Relaxed structures from a DFT study of SiH4 adsorbed on hydroxylated α-Al2O3(0001), with 15.3 bridging OH per nm²

They can include metastable forms and reference structures, such as a clean host or a free molecule. Learned potentials proposed many of the starting structures, and made any amorphous part.

A slab (Al49H25O84Si), relaxed in r2SCAN+rVV10 with the first 35 atoms held:
159
Lattice="12.5758 0 0 -6.2879 10.891 0 0 0 24" pbc="T T F"
Al 0.001 0 5
Al 8.085 1.556 5
Al 3.594 3.112 5
Al -0.897 4.668 5
Al 7.187 6.224 5
Al 2.696 7.78 5
Al -1.796 9.335 5
O 11.002 0.59 5.137
O 1.299 1.069 5.137
O 3.871 1.453 5.137
O 6.511 2.146 5.137
O 9.383 2.625 5.137
O -0.621 3.009 5.137
O 2.019 3.702 5.137
O 4.892 4.181 5.137
O 7.464 4.565 5.137
O -2.472 5.258 5.137
O 0.401 5.737 5.137
O 2.972 6.121 5.137
O 5.612 6.814 5.137
O -4.091 7.293 5.137
O -1.519 7.677 5.137
O 1.121 8.369 5.137
O 3.994 8.848 5.137
O 6.565 9.233 5.137
O -3.37 9.925 5.137
O -0.498 10.404 5.137
O 2.074 10.789 5.137
Al 5.391 1.038 6.002
Al 0.899 2.594 6.002
Al 8.984 4.149 6.002
Al 4.492 5.705 6.002
Al 0.001 7.261 6.002
Al -4.49 8.817 6.002
Al 3.594 10.373 6.002
Al 2.696 0.519 6.281
Al 10.78 2.075 6.281
Al 6.289 3.631 6.281
Al 1.797 5.187 6.281
Al -2.694 6.743 6.281
Al 5.391 8.299 6.281
Al 0.899 9.854 6.28
O 4.275 0.066 7.281
O 6.789 0.559 7.278
O 9.598 0.933 7.279
O -0.216 1.621 7.281
O 2.297 2.115 7.278
O 5.106 2.489 7.279
O 7.869 3.177 7.28
O 10.382 3.671 7.278
O 0.615 4.045 7.279
O 3.377 4.733 7.281
O 5.891 5.227 7.278
O 8.7 5.601 7.279
O -1.114 6.289 7.281
O 1.399 6.783 7.279
O 4.208 7.157 7.279
O 6.97 7.845 7.281
O -3.092 8.338 7.278
O -0.283 8.712 7.279
O 2.478 9.401 7.28
O 4.992 9.894 7.278
O -4.774 10.268 7.279
Al 2.697 7.778 8.149
Al 8.086 1.555 8.15
Al 3.594 3.11 8.151
Al -0.897 4.666 8.151
Al 7.188 6.222 8.151
Al -1.795 9.334 8.151
Al -6.286 10.89 8.151
Al 5.387 1.039 8.611
Al 0.896 2.594 8.612
Al 8.981 4.15 8.612
Al 4.49 5.706 8.611
Al -0.002 7.262 8.612
Al -4.493 8.817 8.612
Al 3.591 10.374 8.611
O 8.36 0.119 9.465
O 11.185 0.478 9.468
O 1.112 0.964 9.466
O 3.869 1.677 9.464
O 6.695 2.035 9.466
O 9.197 2.52 9.466
O -0.623 3.232 9.464
O 2.203 3.589 9.468
O 4.705 4.077 9.466
O 7.462 4.789 9.464
O -2.288 5.146 9.469
O 0.214 5.632 9.466
O 2.97 6.344 9.462
O 5.797 6.701 9.467
O 8.299 7.188 9.467
O -1.52 7.9 9.465
O 1.305 8.259 9.47
O 3.807 8.744 9.466
O 6.564 9.456 9.463
O -3.187 9.813 9.468
O -0.685 10.3 9.465
Al 2.696 0.518 10.387
Al 10.781 2.073 10.388
Al 6.289 3.63 10.387
Al 1.797 5.184 10.386
Al -2.693 6.741 10.388
Al 5.392 8.296 10.387
Al 0.897 9.854 10.388
Al 12.555 0.02 10.722
Al 8.062 1.577 10.721
Al 3.572 3.132 10.723
Al -0.921 4.688 10.723
Al 7.165 6.244 10.723
Al 2.676 7.796 10.717
Al -1.819 9.355 10.722
O 6.934 0.445 11.602
H 4.823 0.602 11.644
O 9.602 1.097 11.568
O -0.423 1.541 11.628
O 2.447 1.999 11.61
O 5.113 2.656 11.568
O 7.662 3.097 11.628
O -2.045 3.554 11.61
H 8.415 3.711 11.65
O 0.621 4.212 11.568
O 3.169 4.654 11.628
O 6.041 5.111 11.61
O 8.706 5.768 11.569
O -1.32 6.209 11.629
O 1.549 6.668 11.606
O 4.215 7.321 11.566
O 6.763 7.765 11.628
O -2.942 8.223 11.611
O -0.277 8.883 11.572
O 2.282 9.322 11.63
O 5.139 9.779 11.606
H 3.033 9.942 11.629
O -4.768 10.434 11.567
O -2.218 10.877 11.627
H 0.33 2.156 11.65
H 3.922 5.269 11.651
H -0.567 6.823 11.653
H 7.515 8.381 11.65
H 7.305 0.188 12.45
H 2.843 1.713 12.437
H -1.653 3.27 12.438
H 6.437 4.826 12.437
H 1.939 6.384 12.436
H -2.546 7.938 12.437
H 5.52 9.498 12.441
H 9.764 1.351 12.476
H 5.281 2.914 12.473
H 0.791 4.467 12.474
H 8.873 6.026 12.474
H 4.383 7.578 12.472
H -0.126 9.157 12.477
H -4.601 10.69 12.474
H 1.365 8.154 14.121
H 3.69 8.916 14.116
H 1.876 10.54 14.229
Si 2.318 9.176 14.606
H 2.347 9.12 16.092

A slab (Al49H25O84Si), relaxed in r2SCAN+rVV10 with the first 35 atoms held:
159
Lattice="12.5758 0 0 -6.2879 10.891 0 0 0 24" pbc="T T F"
Al 0.001 0 5
Al 8.085 1.556 5
Al 3.594 3.112 5
Al -0.897 4.668 5
Al 7.187 6.224 5
Al 2.696 7.78 5
Al -1.796 9.335 5
O 11.002 0.59 5.137
O 1.299 1.069 5.137
O 3.871 1.453 5.137
O 6.511 2.146 5.137
O 9.383 2.625 5.137
O -0.621 3.009 5.137
O 2.019 3.702 5.137
O 4.892 4.181 5.137
O 7.464 4.565 5.137
O -2.472 5.258 5.137
O 0.401 5.737 5.137
O 2.972 6.121 5.137
O 5.612 6.814 5.137
O -4.091 7.293 5.137
O -1.519 7.677 5.137
O 1.121 8.369 5.137
O 3.994 8.848 5.137
O 6.565 9.233 5.137
O -3.37 9.925 5.137
O -0.498 10.404 5.137
O 2.074 10.789 5.137
Al 5.391 1.038 6.002
Al 0.899 2.594 6.002
Al 8.984 4.149 6.002
Al 4.492 5.705 6.002
Al 0.001 7.261 6.002
Al -4.49 8.817 6.002
Al 3.594 10.373 6.002
Al 2.694 0.521 6.282
Al 10.781 2.074 6.281
Al 6.289 3.631 6.281
Al 1.798 5.187 6.282
Al -2.696 6.743 6.281
Al 5.391 8.299 6.282
Al 0.9 9.854 6.28
O 4.275 0.067 7.28
O 6.79 0.557 7.275
O 9.6 0.932 7.279
O -0.219 1.626 7.282
O 2.296 2.117 7.277
O 5.108 2.489 7.278
O 7.871 3.174 7.28
O 10.381 3.672 7.281
O 0.612 4.047 7.279
O 3.379 4.732 7.281
O 5.894 5.224 7.278
O 8.698 5.6 7.282
O -1.117 6.292 7.282
O 1.399 6.782 7.277
O 4.211 7.154 7.279
O 6.97 7.845 7.279
O -3.093 8.34 7.28
O -0.284 8.712 7.279
O 2.482 9.397 7.281
O 4.995 9.894 7.279
O -4.776 10.27 7.28
Al 8.087 1.55 8.146
Al -0.899 4.671 8.149
Al -1.798 9.338 8.149
Al 0.002 0.003 8.159
Al 3.594 3.11 8.155
Al 7.186 6.226 8.153
Al 2.7 7.773 8.15
Al 5.386 1.038 8.608
Al 0.894 2.601 8.614
Al 8.982 4.147 8.608
Al 4.494 5.7 8.613
Al -0.003 7.267 8.61
Al -4.494 8.824 8.612
Al 3.6 10.364 8.612
O 8.363 0.108 9.459
O 11.191 0.47 9.468
O 1.104 0.972 9.462
O 3.87 1.685 9.456
O 6.699 2.02 9.464
O 9.197 2.515 9.471
O -0.631 3.245 9.471
O 2.203 3.599 9.464
O 4.711 4.072 9.47
O 7.466 4.765 9.47
O -2.297 5.155 9.473
O 0.214 5.637 9.46
O 2.974 6.342 9.462
O 5.803 6.684 9.469
O 8.29 7.19 9.467
O -1.528 7.914 9.465
O 1.309 8.252 9.465
O 3.818 8.737 9.47
O 6.57 9.448 9.47
O -3.189 9.828 9.473
O -0.676 10.298 9.458
Al 2.692 0.554 10.395
Al 10.786 2.068 10.373
Al 6.293 3.604 10.392
Al 1.8 5.187 10.389
Al -2.705 6.774 10.382
Al 5.411 8.284 10.392
Al 0.906 9.833 10.387
Al 0.002 0.015 10.742
Al 8.061 1.531 10.713
Al 3.578 3.142 10.733
Al -0.916 4.719 10.713
Al 7.175 6.187 10.728
Al 2.688 7.792 10.721
Al -1.802 9.383 10.715
O 4.097 0.018 11.606
O 6.936 0.414 11.6
H 4.836 0.65 11.613
O 9.616 1.103 11.554
O -0.438 1.564 11.608
O 2.425 2.038 11.573
H 0.328 2.162 11.646
O 5.119 2.637 11.56
O 7.658 3.035 11.646
O 10.478 3.618 11.623
O 0.603 4.229 11.573
O 3.172 4.663 11.629
O 6.058 5.066 11.615
O 8.728 5.905 11.627
O -1.326 6.252 11.6
O 1.552 6.671 11.604
H -0.575 6.869 11.635
O 4.227 7.312 11.567
O 6.751 7.702 11.638
O -3.009 8.315 11.601
O -0.282 8.865 11.561
O 2.281 9.31 11.626
O 5.173 9.765 11.622
H 3.034 9.924 11.645
O -4.744 10.57 11.632
H 8.492 3.519 11.657
H 3.916 5.288 11.652
H 7.599 8.158 11.699
H -4.334 9.726 11.846
H 9.162 5.1 11.919
H 2.631 1.69 12.443
H 1.929 6.392 12.441
H -2.73 7.935 12.44
H 7.29 0.149 12.451
H 9.813 1.268 12.474
H 5.283 2.852 12.478
H -1.708 3.32 12.451
H 0.775 4.481 12.48
H 6.432 4.819 12.464
H 4.399 7.564 12.474
H -0.126 9.099 12.476
H 5.568 9.508 12.459
H 5.202 0.936 14.093
H -1.757 9.49 14.139
H 2.826 0.352 14.192
Si -2.091 10.861 14.595
H -2.021 10.867 16.081
